Relaxed point defects in LiZnGeVN4 (I-4)

Each is one defect in a periodic cell, named by the atoms that it adds and removes. Nearby atoms may have rearranged, and its site needn't be the most stable one. Unless it was free, the lattice is the bulk crystal's, which may come from another functional.

V in place of one Li atom (Ge10Li9N40V11Zn10, charge +3, atomic moments summing to 1 μB), relaxed in r2SCAN+rVV10:
80
Lattice="-4.5462 0 8.5439 -9.0924 4.5462 0 -6.8193 -6.8193 -4.2719" pbc="T T T"
N -14.699 -1.209 -3.271
N -12.679 -3.428 -3.236
Zn -11.366 -4.545 -2.133
Zn -6.853 -4.52 -2.068
Ge -13.631 -2.309 -2.082
Ge -9.104 -2.25 -2.121
Zn -11.366 -0.019 -2.147
N -5.712 -3.263 -1.056
N -10.284 -3.234 -1.062
N -12.495 -1.284 -1.055
N -3.375 -1.334 -1.084
N -10.258 1.306 -1.056
N -7.917 -5.844 -1.022
N -14.808 -3.26 -1.026
N -7.925 -1.302 -1.043
Li -9.088 -4.52 -0.006
V -15.904 -2.28 0.031
V -11.38 -2.273 0
V -6.82 -2.276 0.002
Li -13.641 0.012 0.013
Li -9.086 -0.008 0.001
Li -4.559 -0.019 -0.005
V -11.373 2.263 -0.038
V -6.813 2.261 0.028
N -10.384 -5.721 1.018
N -10.402 -1.178 1.041
N -5.851 -1.171 1.046
N -3.231 1.158 1.04
N -10.306 3.479 0.992
N -12.35 -3.394 1.06
N -7.791 -3.375 1.055
N -14.938 -1.175 1.065
N -12.295 1.208 1.054
N -7.768 1.179 1.07
Ge -11.326 -4.538 2.075
Zn -13.623 -2.26 2.148
Zn -9.087 -2.263 2.127
Zn -4.553 -2.271 2.127
Zn -18.158 -2.24 2.079
Ge -15.894 0.017 2.128
Ge -11.352 -0.004 2.132
Ge -6.815 -0.025 2.145
Ge -2.273 0.033 2.182
Zn -9.061 2.244 2.197
N -14.702 -3.602 3.224
N -10.205 -3.585 3.224
N -12.525 -0.958 3.214
N -7.995 -0.971 3.23
N -3.417 -0.99 3.196
N -17.088 -0.949 3.206
N -14.733 0.975 3.22
N -10.193 0.98 3.207
N -5.64 0.965 3.205
N -12.427 -5.608 3.264
V -9.087 -4.542 4.241
V -4.537 -0.011 4.24
V -13.638 -4.54 4.301
Li -15.893 -2.256 4.265
Li -11.379 -2.26 4.268
Li -6.832 -2.288 4.253
V -13.624 0.01 4.269
V -9.099 0.001 4.275
Li -11.351 2.268 4.274
Li -6.819 2.255 4.284
N -12.692 -3.452 5.345
N -8.156 -3.481 5.326
N -14.599 -1.092 5.319
N -10.074 -1.098 5.32
N -5.526 -1.104 5.289
N -12.646 1.124 5.334
N -8.123 1.108 5.341
N -10.062 3.437 5.358
Zn -6.85 -0.035 6.339
Ge -13.674 2.259 6.348
Ge -9.129 -2.284 6.389
Zn -11.377 -0.009 6.417
Ge -9.089 2.266 6.424
N -10.293 1.323 7.499
N -12.572 3.326 7.536
V -13.636 4.544 8.537

V in place of one Zn atom (Ge10Li10N40V11Zn9, charge +2, atomic moments summing to 0.9 μB), relaxed in r2SCAN+rVV10:
80
Lattice="-4.5462 0 8.5439 -9.0924 4.5462 0 -6.8193 -6.8193 -4.2719" pbc="T T T"
N -12.684 -3.411 -3.216
N -8.062 -3.498 -3.108
N -14.664 -1.053 -3.109
Zn -11.379 -4.537 -2.147
V -6.817 -4.547 -2.14
Ge -13.626 -2.282 -2.09
Ge -9.098 -2.267 -2.088
Zn -11.35 -0.013 -2.144
N -7.872 -5.793 -1.17
N -5.767 -3.305 -1.17
N -3.402 -1.32 -1.063
N -10.266 1.299 -1.065
N -10.265 -3.259 -1.045
N -14.82 -3.247 -1.028
N -12.463 -1.29 -1.042
N -7.908 -1.3 -1.021
Li -9.119 -4.534 0.004
V -15.904 -2.275 0.012
V -11.361 -2.275 0.009
V -6.823 -2.279 0.017
Li -13.605 -0.011 0.009
Li -9.098 0.022 0.015
Li -4.569 -0.007 -0.024
V -11.373 2.257 -0.013
V -6.824 2.283 0.003
Li -9.11 4.512 -0.014
N -10.384 -5.708 1.046
N -7.787 -3.388 1.045
N -14.948 -1.158 1.037
N -3.248 1.181 1.018
N -10.39 3.368 1.03
N -12.336 -3.384 1.05
N -10.392 -1.175 1.057
N -5.858 -1.197 1.057
N -12.337 1.163 1.052
N -7.781 1.175 1.056
Ge -11.363 -4.55 2.118
Zn -18.2 -2.275 2.14
Zn -13.625 -2.27 2.121
Zn -9.092 -2.26 2.144
Ge -11.364 -0.002 2.138
Ge -6.82 0.002 2.138
Ge -2.283 -0.014 2.083
Zn -9.099 2.266 2.133
Zn -4.53 -2.279 2.157
Ge -15.903 0.003 2.154
N -12.53 -5.511 3.233
N -14.726 -3.58 3.211
N -10.198 -3.584 3.234
N -17.091 -0.968 3.221
N -12.534 -0.981 3.215
N -7.983 -0.972 3.22
N -3.413 -0.959 3.21
N -14.737 0.965 3.229
N -10.197 0.973 3.218
N -5.637 0.968 3.205
V -13.641 -4.55 4.253
V -9.087 -4.544 4.259
Li -15.907 -2.276 4.286
Li -6.795 -2.26 4.26
Li -11.353 -2.241 4.263
V -13.627 -0.011 4.28
V -9.09 0.007 4.266
V -4.534 0.003 4.263
Li -6.812 2.25 4.277
Li -11.363 2.271 4.267
N -8.117 -3.456 5.295
N -14.585 -1.134 5.332
N -10.076 -1.096 5.313
N -5.505 -1.092 5.321
N -12.667 1.102 5.326
N -8.123 1.11 5.326
N -10.05 3.469 5.333
Ge -9.085 -2.262 6.357
Zn -11.362 0.014 6.415
Zn -6.828 -0.012 6.401
Ge -13.639 2.274 6.404
Ge -9.095 2.266 6.408
N -10.262 1.315 7.494
N -12.475 3.25 7.491

V in place of one Ge atom (Ge9Li10N40V11Zn10, charge +1), relaxed in r2SCAN+rVV10:
80
Lattice="-4.5462 0 8.5439 -9.0924 4.5462 0 -6.8193 -6.8193 -4.2719" pbc="T T T"
N -12.667 -3.432 -3.227
N -14.593 -1.102 -3.231
Zn -6.819 -4.547 -2.158
Zn -11.369 -4.541 -2.135
Ge -13.63 -2.27 -2.137
Ge -9.091 -2.283 -2.133
Zn -11.364 -0.002 -2.118
N -7.918 -5.853 -1.061
N -5.719 -3.244 -1.06
N -3.378 -1.305 -1.051
N -10.257 1.302 -1.053
N -14.806 -3.23 -1.049
N -10.255 -3.246 -1.044
N -12.472 -1.3 -1.043
N -7.919 -1.312 -1.048
Li -9.107 -4.566 0.001
V -15.917 -2.271 -0.005
V -11.364 -2.275 0.007
V -6.813 -2.28 -0.005
Li -13.625 0.016 0.005
Li -9.09 0.001 0
Li -4.545 0.006 -0.007
V -11.36 2.272 -0.001
V -6.817 2.277 -0.007
N -10.404 -5.715 1.049
N -5.862 -1.175 1.042
N -7.789 1.178 1.048
N -12.335 -3.376 1.061
N -7.772 -3.404 1.097
N -10.395 -1.169 1.058
N -14.957 -1.146 1.095
N -12.33 1.167 1.056
N -3.245 1.171 1.054
N -10.394 3.38 1.051
Ge -11.376 -4.558 2.138
Zn -18.198 -2.286 2.1
Zn -4.534 -2.26 2.109
V -15.911 -0.003 2.132
Ge -11.356 0.007 2.139
Ge -6.827 0.007 2.128
Ge -2.279 -0.004 2.128
Zn -9.092 2.277 2.137
Zn -13.626 -2.284 2.165
Zn -9.106 -2.264 2.16
N -12.536 -5.526 3.223
N -14.746 -3.579 3.214
N -10.192 -3.591 3.22
N -17.057 -0.957 3.167
N -12.535 -0.961 3.223
N -7.986 -0.971 3.21
N -3.443 -0.974 3.216
N -14.766 0.95 3.172
N -10.194 0.976 3.225
N -5.654 0.968 3.21
V -13.641 -4.552 4.271
V -9.085 -4.541 4.269
Li -15.894 -2.285 4.267
Li -11.364 -2.274 4.274
Li -6.84 -2.263 4.261
V -13.64 -0.01 4.272
V -9.089 -0.001 4.271
V -4.553 -0.004 4.265
Li -11.37 2.27 4.266
Li -6.818 2.274 4.269
N -12.671 -3.439 5.317
N -8.125 -3.447 5.323
N -14.603 -1.102 5.33
N -10.061 -1.109 5.321
N -5.52 -1.114 5.313
N -12.679 1.099 5.314
N -8.118 1.102 5.319
N -10.048 3.444 5.314
Ge -9.09 -2.268 6.407
Zn -11.364 -0.002 6.405
Zn -6.818 -0.006 6.406
Ge -13.642 2.273 6.404
Ge -9.087 2.263 6.403
N -10.262 1.303 7.483
N -12.467 3.246 7.478
Li -13.637 4.542 8.538

Ge in place of one N atom (Ge11Li10N39V10Zn10, charge +1), loosely relaxed in r2SCAN+rVV10:
80
Lattice="-4.5462 0 8.5439 -9.0924 4.5462 0 -6.8193 -6.8193 -4.2719" pbc="T T T"
Ge -5.652 -5.288 -3.327
N -12.578 -3.55 -3.229
Zn -11.307 -4.598 -2.092
Ge -13.564 -2.415 -2.136
Ge -9.167 -2.194 -2.114
Zn -11.372 0.002 -2.09
Zn -7.132 -4.348 -1.838
N -12.464 -1.331 -1.056
N -7.948 -1.264 -1.05
N -7.98 -5.892 -0.964
N -14.798 -3.316 -1.041
N -10.256 -3.245 -1.027
N -5.703 -3.207 -1.01
N -3.369 -1.294 -1.032
N -10.247 1.31 -1.03
V -15.884 -2.32 -0.003
V -11.382 -2.288 0.01
V -6.815 -2.208 0.002
Li -13.615 -0.019 -0.038
Li -9.095 0.032 0.013
Li -4.529 0.004 0.019
V -11.384 2.244 0.02
V -6.785 2.223 0
Li -9.132 -4.55 0.051
N -10.395 -5.727 1.049
N -12.375 -3.402 1.029
N -7.756 -3.376 0.994
N -14.879 -1.196 0.995
N -10.421 -1.132 1.023
N -5.828 -1.143 1.072
N -12.359 1.144 1.059
N -3.204 1.145 1.066
N -7.777 1.154 1.064
N -10.417 3.332 1.092
Zn -9.058 -2.161 1.997
Ge -15.816 -0.002 2.03
Ge -11.365 -4.535 2.088
Zn -18.171 -2.294 2.102
Zn -13.632 -2.295 2.142
Zn -4.539 -2.265 2.136
Ge -11.384 -0.011 2.149
Zn -9.09 2.235 2.147
Ge -6.8 0.007 2.155
Ge -2.275 -0.032 2.169
N -10.201 -3.468 3.067
N -17.012 -1.001 3.104
N -14.716 -3.615 3.216
N -12.553 -0.984 3.226
N -7.971 -0.988 3.224
N -3.442 -0.999 3.243
N -10.199 0.944 3.23
N -14.752 0.983 3.204
N -5.638 0.959 3.249
N -12.411 -5.499 3.302
V -8.746 -4.147 3.838
Li -15.912 -2.278 4.246
V -13.629 -4.538 4.306
Li -11.382 -2.281 4.274
Li -6.748 -2.215 4.293
V -13.649 0.007 4.264
V -9.084 -0.014 4.274
V -4.539 -0.022 4.291
Li -6.826 2.232 4.285
Li -11.349 2.258 4.282
N -14.662 -1.057 5.317
N -10.063 -1.12 5.313
N -12.665 1.1 5.315
N -8.101 1.07 5.342
N -10.031 3.407 5.336
N -8.162 -3.482 5.411
N -12.768 -3.364 5.352
N -5.505 -1.104 5.38
Ge -9.104 -2.239 6.435
Zn -11.367 -0.01 6.389
Zn -6.805 0.015 6.439
Ge -9.08 2.237 6.414
Ge -13.613 2.25 6.418
N -10.247 1.254 7.481
N -12.433 3.241 7.505
Li -13.909 4.229 8.304

Ge in place of one N atom (Ge11Li10N39V10Zn10, charge +3), loosely relaxed in r2SCAN+rVV10:
80
Lattice="-4.5462 0 8.5439 -9.0924 4.5462 0 -6.8193 -6.8193 -4.2719" pbc="T T T"
N -12.618 -3.442 -3.203
Zn -11.307 -4.548 -2.105
Ge -13.677 -2.388 -2.065
Ge -9.107 -2.198 -2.08
Zn -11.374 0.005 -2.12
Zn -7.013 -4.385 -1.841
N -12.529 -1.308 -1.097
N -7.888 -5.897 -1.044
N -14.823 -3.34 -0.99
N -10.261 -3.214 -1.028
N -5.692 -3.24 -1.028
N -7.911 -1.261 -1.003
N -3.371 -1.304 -1.031
N -10.241 1.336 -1.012
Li -9.081 -4.52 0.007
V -15.878 -2.314 0.039
V -11.406 -2.26 -0.014
V -6.781 -2.218 0.027
Li -13.645 -0.024 -0.024
Li -9.086 0.038 0.03
Li -4.522 0.022 0.024
V -11.441 2.188 0.047
V -6.798 2.312 0.043
N -10.363 -5.678 1.013
N -12.366 -3.388 1.036
N -7.733 -3.371 1.031
N -14.882 -1.199 1.049
N -10.43 -1.151 1.026
N -5.816 -1.132 1.085
N -12.409 1.104 1.086
N -7.758 1.209 1.074
N -3.174 1.173 1.072
N -10.466 3.299 1.087
Zn -18.126 -2.245 2.004
Zn -9.034 -2.154 2.033
Ge -11.305 -4.481 2.067
Ge -15.8 0.016 2.09
Zn -9.121 2.242 2.146
Zn -13.605 -2.274 2.175
Zn -4.539 -2.256 2.169
Ge -11.399 -0.031 2.157
Ge -6.793 0.031 2.157
Ge -2.264 -0.033 2.168
N -10.183 -3.443 3.117
N -16.997 -1.017 3.133
N -14.611 -3.657 3.242
N -7.961 -0.946 3.241
N -10.221 0.949 3.213
N -5.623 0.992 3.238
N -12.538 -0.981 3.277
N -3.435 -0.97 3.259
N -14.718 0.985 3.255
N -12.131 -5.499 3.473
V -8.824 -4.246 3.911
Li -15.845 -2.26 4.279
Li -11.358 -2.253 4.308
Li -6.761 -2.246 4.298
V -13.604 0.033 4.315
V -9.115 0.009 4.263
V -4.528 0.019 4.284
Li -6.812 2.241 4.3
Li -11.338 2.265 4.285
V -13.531 -4.553 4.352
Ge -19.515 -1.521 4.425
N -10.055 -1.085 5.345
N -8.143 1.135 5.324
N -8.157 -3.483 5.384
N -12.676 -3.391 5.409
N -14.598 -1.053 5.354
N -5.49 -1.06 5.413
N -12.615 1.157 5.384
N -10.026 3.409 5.353
Zn -7 -0.122 6.197
Ge -9.106 -2.27 6.417
Zn -11.341 0.013 6.449
Ge -13.613 2.276 6.433
Ge -9.06 2.273 6.46
N -10.272 1.352 7.528
N -12.496 3.485 7.62
Li -5.39 -0.564 7.916

Ge in place of one N atom (Ge11Li10N39V10Zn10, charge +5), loosely relaxed in r2SCAN+rVV10:
80
Lattice="-4.5462 0 8.5439 -9.0924 4.5462 0 -6.8193 -6.8193 -4.2719" pbc="T T T"
N -12.619 -3.451 -3.26
Zn -11.341 -4.592 -2.11
Ge -9.054 -2.263 -2.108
Zn -11.34 -0.038 -2.144
Ge -13.5 -2.518 -1.993
Zn -7.009 -4.457 -1.55
N -14.848 -3.319 -1.107
N -10.236 -3.244 -1.051
N -12.5 -1.303 -1.1
N -10.281 1.295 -1.067
N -7.996 -5.951 -0.972
N -5.664 -3.224 -0.983
N -7.904 -1.301 -1.01
N -3.384 -1.309 -1.037
Li -9.287 4.18 -0.191
Li -9.135 -4.565 0.032
V -15.921 -2.36 0.011
V -11.366 -2.268 -0.038
V -6.781 -2.233 0.045
Li -13.572 -0.013 -0.025
Li -4.552 -0.025 0.025
Li -9.1 0.059 -0.047
V -11.398 2.229 0.008
V -6.815 2.213 0.012
N -10.32 -5.72 1.048
N -12.337 -3.379 1.013
N -14.857 -1.247 0.968
N -10.476 -1.095 0.987
N -7.794 -3.403 1.078
N -5.843 -1.168 1.101
N -7.782 1.128 1.086
N -3.225 1.146 1.058
N -12.39 1.164 1.079
N -10.434 3.325 1.075
Zn -9.03 -2 1.789
Ge -11.32 -4.536 1.994
Ge -15.755 -0.061 1.987
Ge -2.311 -0.069 2.149
Zn -9.132 2.196 2.107
Zn -18.164 -2.286 2.158
Zn -13.609 -2.318 2.151
Zn -4.57 -2.294 2.182
Ge -11.413 0.026 2.157
Ge -6.818 -0.021 2.191
N -14.704 -3.624 3.214
N -7.987 -1.125 3.248
N -12.593 -0.961 3.202
N -17.056 -0.866 3.182
N -10.184 0.91 3.242
N -10.232 -3.624 3.299
N -3.461 -1.015 3.253
N -14.882 0.978 3.259
N -5.648 0.956 3.255
N -12.324 -5.452 3.351
V -8.396 -3.779 3.648
Li -11.396 -2.127 4.245
V -13.668 -4.556 4.302
Li -15.905 -2.255 4.257
V -13.669 -0.01 4.28
V -9.09 -0.048 4.293
V -4.516 -0.005 4.294
Li -11.358 2.241 4.297
Li -6.84 2.207 4.3
Li -6.609 -2.092 4.353
Ge -10.92 -4.774 4.678
N -14.579 -1.149 5.331
N -10.072 -1.127 5.336
N -12.679 1.071 5.315
N -12.583 -3.506 5.369
N -8.168 -3.522 5.359
N -5.451 -1.038 5.432
N -8.107 1.054 5.357
N -10.036 3.407 5.374
Ge -9.093 -2.259 6.429
Zn -11.365 -0.001 6.415
Zn -6.837 -0.035 6.434
Ge -13.614 2.232 6.419
Ge -9.094 2.207 6.435
N -10.252 1.253 7.522
N -12.422 3.201 7.489

Ge in place of one N atom (Ge11Li10N39V10Zn10, charge -1), loosely relaxed in r2SCAN+rVV10:
80
Lattice="-4.5462 0 8.5439 -9.0924 4.5462 0 -6.8193 -6.8193 -4.2719" pbc="T T T"
Ge -5.869 -5.675 -3.435
N -12.607 -3.529 -3.194
Zn -11.309 -4.58 -2.098
Ge -13.572 -2.33 -2.094
Ge -9.135 -2.22 -2.129
Zn -11.39 0.018 -2.136
Zn -6.98 -4.364 -1.909
N -7.938 -1.265 -1.059
N -7.958 -5.865 -0.969
N -14.788 -3.303 -0.986
N -10.223 -3.257 -1.032
N -5.678 -3.168 -0.998
N -12.402 -1.307 -1.013
N -3.364 -1.285 -1.034
N -10.243 1.297 -1.043
V -15.885 -2.295 0.023
V -11.335 -2.287 0.024
V -6.81 -2.21 0.008
Li -13.621 -0.013 -0.047
Li -9.088 0.022 0.015
Li -4.52 0.002 0.018
V -11.381 2.244 0.004
V -6.789 2.234 0.013
Li -9.098 -4.544 0.057
N -12.352 -3.382 1.042
N -7.747 -3.361 1.028
N -14.887 -1.166 1.016
N -10.393 -5.721 1.069
N -10.378 -1.143 1.053
N -5.815 -1.128 1.077
N -12.351 1.139 1.051
N -7.782 1.16 1.073
N -3.209 1.153 1.063
N -10.426 3.328 1.077
Ge -11.366 -4.531 2.124
Zn -13.642 -2.293 2.138
Zn -4.52 -2.254 2.126
Zn -9.05 -2.225 2.089
Ge -15.851 0.006 2.089
Ge -11.37 -0.012 2.139
Zn -18.179 -2.26 2.189
Ge -6.795 0.016 2.158
Ge -2.243 -0.002 2.155
Zn -9.075 2.278 2.154
N -12.602 -5.484 3.144
N -10.213 -3.481 3.121
N -16.992 -0.979 3.15
N -14.769 -3.57 3.239
N -12.535 -0.992 3.217
N -7.967 -0.959 3.225
N -3.42 -0.973 3.231
N -14.711 0.991 3.195
N -10.207 0.967 3.219
N -5.632 0.97 3.257
V -8.931 -4.337 4.069
V -13.643 -4.531 4.278
Li -15.94 -2.263 4.279
Li -11.361 -2.29 4.279
Li -6.776 -2.247 4.26
V -13.638 -0.007 4.251
V -9.098 -0.002 4.266
V -4.521 -0.013 4.293
Li -11.343 2.28 4.279
Li -6.809 2.25 4.306
N -12.732 -3.375 5.325
N -8.045 -3.363 5.346
N -14.641 -1.069 5.317
N -10.056 -1.114 5.319
N -12.639 1.081 5.288
N -8.141 1.104 5.316
N -5.491 -1.119 5.352
N -10.06 3.435 5.354
Ge -9.065 -2.264 6.402
Zn -11.349 -0.009 6.399
Zn -6.855 -0.011 6.355
Ge -13.613 2.213 6.386
Ge -9.097 2.268 6.421
N -10.238 1.26 7.497
N -12.439 3.176 7.466
Li -4.893 -0.316 8.169

Ge in place of one N atom (Ge11Li10N39V10Zn10, charge +2, atomic moments summing to 0.7 μB), loosely relaxed in r2SCAN+rVV10:
80
Lattice="-4.5462 0 8.5439 -9.0924 4.5462 0 -6.8193 -6.8193 -4.2719" pbc="T T T"
N -12.632 -3.473 -3.254
Ge -13.684 -2.391 -2.165
Zn -11.339 -4.545 -2.124
Ge -9.153 -2.175 -2.08
Zn -11.398 -0.004 -2.122
Zn -7.07 -4.35 -1.762
N -12.549 -1.331 -1.123
N -7.946 -5.895 -0.979
N -14.831 -3.315 -1.038
N -10.282 -3.221 -1.029
N -5.687 -3.202 -1.011
N -7.933 -1.25 -1.022
N -3.376 -1.288 -1.011
N -10.262 1.309 -1.041
Li -9.128 -4.532 0.029
V -15.891 -2.329 0.035
V -11.435 -2.268 -0.028
V -6.797 -2.2 0.018
Li -13.636 -0.022 -0.034
Li -9.103 0.042 0.015
Li -4.515 0.007 0.045
V -11.405 2.22 0.025
V -6.793 2.229 -0.01
N -10.369 -5.712 1.042
N -12.375 -3.411 1.028
N -7.747 -3.376 0.994
N -14.89 -1.203 1.029
N -10.449 -1.145 0.995
N -5.819 -1.14 1.088
N -12.379 1.126 1.064
N -7.778 1.167 1.064
N -3.18 1.168 1.084
N -10.443 3.307 1.105
Zn -9.044 -2.137 1.983
Ge -11.304 -4.495 2.068
Zn -18.165 -2.293 2.113
Zn -13.619 -2.294 2.149
Zn -4.536 -2.27 2.149
Ge -15.831 0 2.06
Ge -11.392 -0.022 2.145
Zn -9.107 2.219 2.15
Ge -6.795 0.025 2.154
Ge -2.268 -0.038 2.18
N -10.193 -3.4 3.077
N -17.042 -0.977 3.136
N -14.625 -3.67 3.23
N -12.547 -0.997 3.229
N -7.967 -0.967 3.22
N -10.206 0.931 3.227
N -14.745 0.98 3.213
N -5.619 0.98 3.234
N -3.439 -0.992 3.256
N -12.116 -5.472 3.509
V -8.789 -4.133 3.887
Li -15.899 -2.269 4.249
Li -11.373 -2.239 4.294
Li -6.746 -2.213 4.276
V -13.643 -0.007 4.261
V -9.08 -0.004 4.272
V -4.53 -0.001 4.287
Li -6.819 2.241 4.27
Li -11.339 2.251 4.291
V -13.557 -4.541 4.364
Ge -10.534 -5.392 4.873
N -14.648 -1.07 5.325
N -10.05 -1.097 5.326
N -12.646 1.078 5.304
N -8.074 1.081 5.349
N -12.726 -3.364 5.416
N -8.129 -3.426 5.386
N -5.489 -1.091 5.383
N -10.015 3.392 5.37
Ge -9.095 -2.238 6.43
Zn -6.856 -0.076 6.368
Zn -11.35 0.001 6.41
Ge -13.617 2.211 6.385
Ge -9.051 2.221 6.444
N -10.219 1.256 7.514
N -12.427 3.201 7.459
Li -13.984 4.018 8.208

Ge in place of one N atom (Ge11Li10N39V10Zn10, charge +4, atomic moments summing to 0.8 μB), loosely relaxed in r2SCAN+rVV10:
80
Lattice="-4.5462 0 8.5439 -9.0924 4.5462 0 -6.8193 -6.8193 -4.2719" pbc="T T T"
N -12.613 -3.413 -3.243
Zn -11.319 -4.522 -2.11
Ge -13.517 -2.209 -2.116
Ge -9.074 -2.195 -2.08
Zn -11.307 -0.009 -2.126
Zn -6.952 -4.352 -1.908
N -14.752 -3.163 -1.103
N -3.274 -1.359 -1.117
N -7.863 -5.792 -1.017
N -10.215 -3.235 -1.044
N -5.652 -3.237 -1.008
N -12.392 -1.258 -0.986
N -7.865 -1.282 -1.004
N -10.166 1.276 -1.038
Li -2.429 0.033 -0.246
Li -13.588 -4.491 -0.029
V -11.307 -2.282 0.044
V -15.831 -2.241 0.02
Li -13.579 0.022 0.032
Li -4.693 0.008 0.013
V -11.282 2.203 -0.028
V -6.772 2.293 0.039
Li -9.073 -4.503 0.055
V -6.783 -2.256 0.058
Li -9.019 -0.017 0.067
N -10.356 -5.729 1.043
N -3.161 1.207 1.029
N -10.282 3.551 0.953
N -12.301 -3.394 1.088
N -7.753 -3.372 1.097
N -14.878 -1.152 1.069
N -10.327 -1.207 1.106
N -5.816 -1.166 1.104
N -12.228 1.2 1.072
N -7.709 1.202 1.095
Ge -11.313 -4.556 2.112
Zn -4.49 -2.272 2.148
Zn -18.108 -2.239 2.076
Zn -13.559 -2.227 2.144
Ge -15.837 0.02 2.15
Zn -9.059 -2.32 2.227
Ge -11.293 -0.016 2.155
Ge -6.785 -0.006 2.185
Ge -2.214 0.068 2.22
Zn -9.017 2.285 2.188
N -12.476 -5.619 3.235
N -14.669 -3.546 3.223
N -12.468 -0.955 3.241
N -3.349 -0.977 3.191
N -17.04 -0.948 3.233
N -14.674 0.974 3.23
N -10.144 1.008 3.199
N -5.587 0.981 3.224
N -10.175 -3.689 3.312
N -7.952 -0.969 3.273
V -4.475 -0.009 4.239
V -9.064 -4.695 4.33
V -13.583 -4.428 4.3
Li -11.309 -2.254 4.28
Li -6.797 -2.343 4.252
Li -15.826 -2.233 4.286
Ge -20.302 -2.144 4.317
V -13.562 0.024 4.287
V -9.077 0.018 4.275
Li -11.295 2.282 4.277
N -5.442 -1.163 5.239
N -14.554 -1.063 5.338
N -10.023 -1.09 5.341
N -12.58 1.137 5.347
N -8.105 1.166 5.301
N -9.993 3.475 5.338
N -8.173 -3.552 5.359
N -12.64 -3.372 5.361
Zn -6.8 -0.056 6.032
Ge -9.084 -2.285 6.399
Zn -11.33 0.001 6.426
Ge -13.6 2.267 6.378
Ge -9.047 2.305 6.423
N -10.256 1.362 7.49
N -12.532 3.37 7.537

Ge in place of one Li atom (Ge11Li9N40V10Zn10, charge +3), relaxed in r2SCAN+rVV10:
80
Lattice="-4.5462 0 8.5439 -9.0924 4.5462 0 -6.8193 -6.8193 -4.2719" pbc="T T T"
N -14.724 -1.223 -3.251
N -12.684 -3.432 -3.241
Zn -11.367 -4.545 -2.137
Zn -6.846 -4.516 -2.061
Ge -13.637 -2.314 -2.085
Ge -9.105 -2.253 -2.123
Zn -11.369 -0.024 -2.147
N -5.709 -3.258 -1.051
N -10.286 -3.235 -1.064
N -12.501 -1.289 -1.059
N -3.37 -1.333 -1.081
N -10.265 1.312 -1.056
N -7.915 -5.841 -1.016
N -14.806 -3.263 -1.019
N -7.927 -1.304 -1.045
Li -9.087 -4.518 -0.008
V -15.901 -2.278 0.032
V -11.383 -2.275 -0.001
V -6.822 -2.275 0.004
Li -13.637 0.014 0.019
Li -9.086 -0.005 0.002
Li -4.559 -0.016 -0.012
V -11.365 2.272 -0.031
V -6.822 2.271 0.02
N -10.382 -5.723 1.011
N -10.404 -1.178 1.039
N -5.852 -1.167 1.045
N -3.225 1.164 1.036
N -10.279 3.492 1.012
N -12.342 -3.397 1.069
N -7.791 -3.375 1.057
N -14.934 -1.174 1.07
N -12.287 1.216 1.056
N -7.767 1.186 1.067
Ge -11.321 -4.545 2.078
Zn -13.62 -2.261 2.148
Zn -9.087 -2.262 2.125
Zn -4.555 -2.267 2.128
Zn -18.152 -2.243 2.069
Ge -15.896 0.017 2.131
Ge -11.353 -0.006 2.134
Ge -6.816 -0.021 2.143
Ge -2.266 0.038 2.18
Zn -9.064 2.241 2.207
N -12.411 -5.637 3.243
N -14.694 -3.612 3.224
N -10.199 -3.59 3.227
N -12.525 -0.957 3.217
N -7.996 -0.969 3.226
N -3.413 -0.986 3.188
N -17.092 -0.949 3.207
N -14.733 0.976 3.221
N -10.198 0.976 3.213
N -5.64 0.968 3.201
V -9.095 -4.553 4.247
V -4.536 -0.011 4.235
V -13.627 -4.549 4.294
Li -15.893 -2.26 4.259
Li -11.378 -2.266 4.269
Li -6.839 -2.29 4.256
V -13.625 0.012 4.271
V -9.1 -0.002 4.275
Li -11.353 2.27 4.274
Li -6.815 2.252 4.285
N -12.693 -3.457 5.344
N -8.166 -3.489 5.329
N -14.601 -1.092 5.319
N -10.074 -1.101 5.323
N -5.529 -1.105 5.279
N -12.651 1.128 5.339
N -8.126 1.105 5.341
N -10.057 3.434 5.356
Zn -6.85 -0.032 6.335
Ge -13.679 2.266 6.349
Ge -9.126 -2.281 6.395
Zn -11.382 -0.011 6.414
Ge -9.088 2.266 6.422
N -10.301 1.331 7.498
N -12.588 3.356 7.516
Ge -13.635 4.544 8.54
